Relaxed surfaces of KNi2In9 (P6/mmm)

Miller indices refer to the conventional cell with roughly a = 8.9 Å, c = 4.2 Å. A slab's termination, or an adsorbate's site, needn't be the most stable one. Unless it was free, the lattice is the bulk crystal's, which may come from another functional.

A (0001) slab (27 In, 3 K and 6 Ni atoms), relaxed in r2SCAN with the first 12 atoms held:
36
Lattice="8.7424 0 0 -4.3712 7.5712 0 0 0 26.4076" pbc="T T F"
K 0 0 12.119
In 4.371 0 12.119
Ni 4.371 2.524 12.119
In -2.186 3.786 12.119
In 2.186 3.786 12.119
Ni 0 5.047 12.119
In 2.74 1.582 14.289
In 6.002 1.582 14.289
In 0 3.164 14.289
In 4.371 4.407 14.289
In -1.631 5.989 14.289
In 1.631 5.989 14.289
In 4.371 0 7.626
In -2.186 3.786 7.626
In 2.186 3.786 7.626
K 0 0 7.774
Ni 4.371 2.524 8.192
Ni 0 5.047 8.192
In 2.704 1.561 9.988
In 6.038 1.561 9.988
In 0 3.122 9.988
In 4.371 4.449 9.988
In -1.667 6.01 9.988
In 1.667 6.01 9.988
Ni 4.371 2.524 16.214
Ni 0 5.047 16.214
In 4.371 0 16.524
In -2.186 3.786 16.524
In 2.186 3.786 16.524
K 0 0 16.583
In 2.799 1.616 18.768
In 5.944 1.616 18.768
In 0 3.232 18.768
In 4.371 4.339 18.768
In -1.572 5.955 18.768
In 1.572 5.955 18.768

A (0001) slab (27 In, 3 K and 6 Ni atoms), relaxed in r2SCAN with the first 18 atoms held:
36
Lattice="8.7424 0 0 -4.3712 7.5712 0 0 0 28.5772" pbc="T T F"
K 0 0 12.119
In 4.371 0 12.119
Ni 4.371 2.524 12.119
In -2.186 3.786 12.119
In 2.186 3.786 12.119
Ni 0 5.047 12.119
In 2.74 1.582 14.289
In 6.002 1.582 14.289
In 0 3.164 14.289
In 4.371 4.407 14.289
In -1.631 5.989 14.289
In 1.631 5.989 14.289
K 0 0 16.458
In 4.371 0 16.458
Ni 4.371 2.524 16.458
In -2.186 3.786 16.458
In 2.186 3.786 16.458
Ni 0 5.047 16.458
K 0 0 8.001
In 2.802 1.618 9.857
In 5.94 1.618 9.857
In 0 3.236 9.857
In 4.371 4.336 9.857
In -1.569 5.953 9.857
In 1.569 5.953 9.857
In 2.682 1.549 18.6
In 6.06 1.549 18.6
In 0 3.097 18.6
In 4.371 4.474 18.6
In -1.689 6.023 18.6
In 1.689 6.023 18.6
Ni 4.371 2.524 20.352
Ni 0 5.047 20.352
In 4.371 0 20.936
In -2.186 3.786 20.936
In 2.186 3.786 20.936

A (20-21) slab (36 In, 4 K and 8 Ni atoms), relaxed in r2SCAN:
48
Lattice="8.7424 0 0 4.3712 11.5166 0 0 0 26.0334" pbc="T T F"
Ni 4.366 1.694 8.172
In 8.736 10.571 8.194
In 1.983 0.865 8.369
In 6.749 0.863 8.37
In 2.838 3.884 8.367
In 5.895 3.887 8.38
In 4.348 6.625 8.604
K 8.74 6.56 8.601
In 5.964 9.324 9.007
In 11.507 9.323 9.003
In 8.736 2.889 9.638
Ni 13.109 11.509 9.731
In 4.371 2.042 10.693
Ni 4.369 5.057 10.787
In 2.754 7.164 11.365
In 5.983 7.167 11.36
In 2.166 4.081 11.499
In 6.572 4.083 11.5
In 1.652 0.983 11.716
In 7.089 0.986 11.721
In 4.364 9.855 11.679
K 8.743 9.748 11.755
Ni 8.741 3.25 12.518
In 8.74 6.087 12.528
In 4.374 5.284 13.506
Ni 4.372 8.12 13.515
K 4.371 1.623 14.278
In 6.025 10.385 14.312
In 11.462 10.388 14.317
In 8.749 1.516 14.354
In 6.542 7.288 14.533
In 10.947 7.289 14.535
In 1.617 4.207 14.668
In 7.131 4.204 14.673
Ni 8.745 6.313 15.246
In 8.743 9.329 15.34
Ni 4.376 11.379 16.302
In 4.377 8.482 16.396
In 1.606 2.048 17.03
In 7.15 2.047 17.027
In 8.766 4.746 17.43
K 4.374 4.811 17.433
In 7.219 7.484 17.654
In 10.275 7.486 17.667
In 6.365 10.508 17.664
In 11.13 10.506 17.664
In 4.378 0.799 17.839
Ni 8.748 9.676 17.861

A (10-11) slab (54 In, 6 K and 12 Ni atoms), relaxed in r2SCAN:
72
Lattice="8.7424 0 0 0 17.4528 0 0 0 26.8539" pbc="T T F"
In 4.371 0.235 7.823
K 0 0.325 7.932
In 0 4.06 8.682
In 4.371 12.838 8.814
In 2.769 2.669 9.026
In 5.973 2.669 9.026
In 1.651 11.431 9.164
In 7.092 11.431 9.164
In 1.99 14.532 9.248
In 6.753 14.532 9.248
Ni 4.371 15.525 9.289
In 2.385 5.715 9.359
In 6.357 5.715 9.359
Ni 0 6.584 9.43
In 1.556 8.539 10.302
In 7.187 8.539 10.302
Ni 0 13.237 10.318
Ni 4.371 4.464 10.404
In 2.767 17.307 10.545
In 5.975 17.307 10.545
In 4.371 7.154 11.246
In 0 15.879 11.23
In 4.371 2.248 11.723
K 4.371 10.671 11.655
In 0 10.952 11.704
K 0 2.097 11.796
In 4.371 14.686 11.776
In 0 5.947 11.882
In 1.707 13.366 12.449
In 7.035 13.366 12.449
In 2.687 4.672 12.565
In 6.055 4.672 12.565
Ni 0 8.698 12.825
Ni 4.371 0.066 13.005
In 2.186 7.599 13.427
In 6.557 7.599 13.427
In 2.186 16.326 13.427
In 6.557 16.326 13.427
Ni 0 15.133 13.848
Ni 4.371 6.501 14.029
In 1.684 10.527 14.289
In 7.059 10.527 14.289
In 2.664 1.833 14.405
In 6.078 1.833 14.405
In 4.371 9.252 14.971
In 0 0.513 15.078
In 0 12.951 15.131
K 4.371 13.101 15.058
In 4.371 4.247 15.15
K 0 4.528 15.199
In 0 8.045 15.608
In 4.371 16.772 15.624
In 1.604 15.345 16.309
In 7.138 15.345 16.309
Ni 4.371 1.962 16.536
Ni 0 10.735 16.45
In 2.815 6.66 16.551
In 5.927 6.66 16.551
Ni 4.371 8.615 17.424
In 1.986 9.484 17.494
In 6.756 9.484 17.494
In 2.382 0.667 17.606
In 6.361 0.667 17.606
Ni 0 17.127 17.564
In 2.72 3.768 17.69
In 6.022 3.768 17.69
In 1.602 12.53 17.828
In 7.14 12.53 17.828
In 0 2.361 18.04
In 4.371 11.139 18.172
K 4.371 14.874 18.922
In 0 14.964 19.031

A (11-21) slab (36 In, 4 K and 8 Ni atoms), relaxed in r2SCAN with the first 18 atoms held:
48
Lattice="9.76 0 0 -1.9864 9.5557 0 0 0 26.7288" pbc="T T F"
Ni 3.858 0.743 11.25
In 1.9 2.336 11.25
Ni -0.057 3.929 11.25
K 5.787 7.114 11.25
In 4.823 3.421 11.641
In 2.368 5.418 11.641
In 6.284 0.74 12.79
In 7.745 3.522 12.79
In -0.554 6.303 12.79
In 1.872 8.3 12.79
In 3.362 1.625 13.939
In 0.907 3.622 13.939
Ni 5.787 3.115 14.33
In 3.829 4.707 14.33
Ni 1.872 6.3 14.33
K 7.716 9.485 14.33
In 6.752 5.793 14.72
In 4.297 7.789 14.72
In 0.066 0.081 7.658
K 3.894 4.787 8.112
In 7.461 6.726 8.284
In 5.067 8.674 8.284
In 2.833 1.011 8.517
In 0.414 2.98 8.517
Ni 7.964 1.567 8.56
Ni -0.087 8.116 8.56
In 5.581 1.492 9.377
In 0.325 5.768 9.377
In 7.408 3.959 9.604
In 2.369 8.058 9.604
In 8.762 1.177 10.959
In -0.631 8.818 10.959
In 5.775 1.119 15.883
In 8.213 3.071 15.863
In -0.08 5.882 15.883
In 1.335 8.667 15.863
In 5.29 3.959 17.093
In 2.799 5.985 17.093
Ni 7.645 5.392 17.299
Ni 3.723 8.582 17.299
In 5.686 6.989 17.627
K 1.851 2.276 17.681
In 8.149 0.458 17.821
In -1.21 8.072 17.821
In 5.364 1.271 18.992
In 7.776 3.328 18.975
In 0.153 5.51 18.992
In 1.676 8.291 18.975

A (30-31) slab (45 In, 5 K and 10 Ni atoms), relaxed in r2SCAN with the first 22 atoms held:
60
Lattice="8.7424 0 0 4.3712 15.0588 0 0 0 26.4678" pbc="T T F"
In 8.742 4.035 11.606
In 6.002 13.923 11.866
In 11.483 13.923 11.866
Ni 8.742 1.213 12.143
Ni 4.371 6.233 12.143
In 4.371 11.252 12.143
K 8.742 11.252 12.143
In 2.74 8.582 12.42
In 6.002 8.582 12.42
In 4.371 3.41 12.68
In 2.186 5.598 13.234
In 6.557 5.598 13.234
In 8.742 7.786 13.787
In 1.631 2.615 14.048
In 7.111 2.615 14.048
Ni 8.742 4.964 14.325
Ni 4.371 9.983 14.325
In 4.371 15.003 14.325
K 8.742 15.003 14.325
In 6.002 12.332 14.601
In 11.483 12.332 14.601
In 4.371 7.161 14.862
In 4.371 3.758 7.611
K 8.742 3.504 7.754
In 2.853 1.058 8.002
In 5.89 1.058 8.002
Ni 8.742 13.926 8.215
In 8.742 11.314 8.539
In 6.382 13.182 8.581
In 11.103 13.182 8.581
In 8.742 0.27 9.402
In 5.974 10.265 9.616
In 11.511 10.265 9.616
In 4.371 7.575 9.798
K 8.742 7.547 9.957
Ni 4.371 12.544 9.994
In 2.796 4.858 10.142
In 5.947 4.858 10.142
Ni 4.371 2.539 10.155
In 8.742 14.73 10.658
In 2.136 1.855 10.973
In 6.606 1.855 10.973
In 6.556 9.333 15.398
In 10.929 9.333 15.398
In 8.742 11.684 15.734
In 7.185 6.386 16.371
In 10.3 6.386 16.371
Ni 8.742 8.643 16.436
Ni 4.371 13.692 16.468
In 8.742 3.639 16.645
K 4.371 3.762 16.645
In 1.598 0.94 16.841
In 7.144 0.94 16.841
In 4.371 10.833 17.084
In 6.349 13.099 17.94
In 11.136 13.099 17.94
In 8.742 14.959 17.913
In 7.268 10.161 18.204
In 10.216 10.161 18.204
Ni 8.742 12.378 18.214

A (0001) slab (54 In, 6 K and 12 Ni atoms), relaxed in r2SCAN:
72
Lattice="8.7424 0 0 0 15.1423 0 0 0 28.5772" pbc="T T F"
In 1.551 9.279 7.766
In 7.191 9.279 7.766
In 4.371 10.753 7.821
In 0 11.961 7.821
In 2.82 13.434 7.766
In 5.922 13.434 7.766
In 4.371 0.122 9.724
K 0 0.267 9.66
K 4.371 7.304 9.66
In 0 7.449 9.724
In 2.186 3.786 9.783
In 6.557 3.786 9.783
In 2.186 11.357 10.027
In 6.557 11.357 10.027
Ni 0 10.063 10.326
Ni 4.371 12.651 10.326
Ni 4.371 2.583 10.359
Ni 0 4.988 10.359
In 2.714 1.58 12.149
In 6.029 1.58 12.149
In 1.658 5.991 12.149
In 7.085 5.991 12.149
In 1.652 9.082 12.137
In 7.09 9.082 12.137
In 2.719 13.632 12.137
In 6.024 13.632 12.137
In 0 3.114 12.178
In 4.371 4.457 12.178
In 4.371 10.682 12.168
In 0 12.031 12.168
K 0 0 14.289
In 4.371 0 14.289
Ni 4.371 2.521 14.312
In 2.186 3.786 14.297
In 6.557 3.786 14.297
Ni 0 5.05 14.312
In 0 7.571 14.289
K 4.371 7.571 14.289
Ni 0 10.092 14.265
In 2.186 11.357 14.28
In 6.557 11.357 14.28
Ni 4.371 12.622 14.265
In 2.719 1.511 16.441
In 6.024 1.511 16.441
In 0 3.111 16.41
In 4.371 4.46 16.41
In 1.652 6.06 16.441
In 7.09 6.06 16.441
In 1.658 9.151 16.429
In 7.085 9.151 16.429
In 4.371 10.685 16.399
In 0 12.028 16.399
In 2.714 13.563 16.429
In 6.029 13.563 16.429
Ni 0 10.155 18.218
Ni 4.371 12.559 18.218
Ni 4.371 2.492 18.251
Ni 0 5.079 18.251
In 2.186 3.786 18.55
In 6.557 3.786 18.55
In 2.186 11.357 18.794
In 6.557 11.357 18.794
In 0 7.693 18.853
K 4.371 7.838 18.917
K 0 14.875 18.917
In 4.371 15.02 18.853
In 2.82 1.708 20.811
In 5.922 1.708 20.811
In 0 3.182 20.756
In 4.371 4.39 20.756
In 1.551 5.863 20.811
In 7.191 5.863 20.811
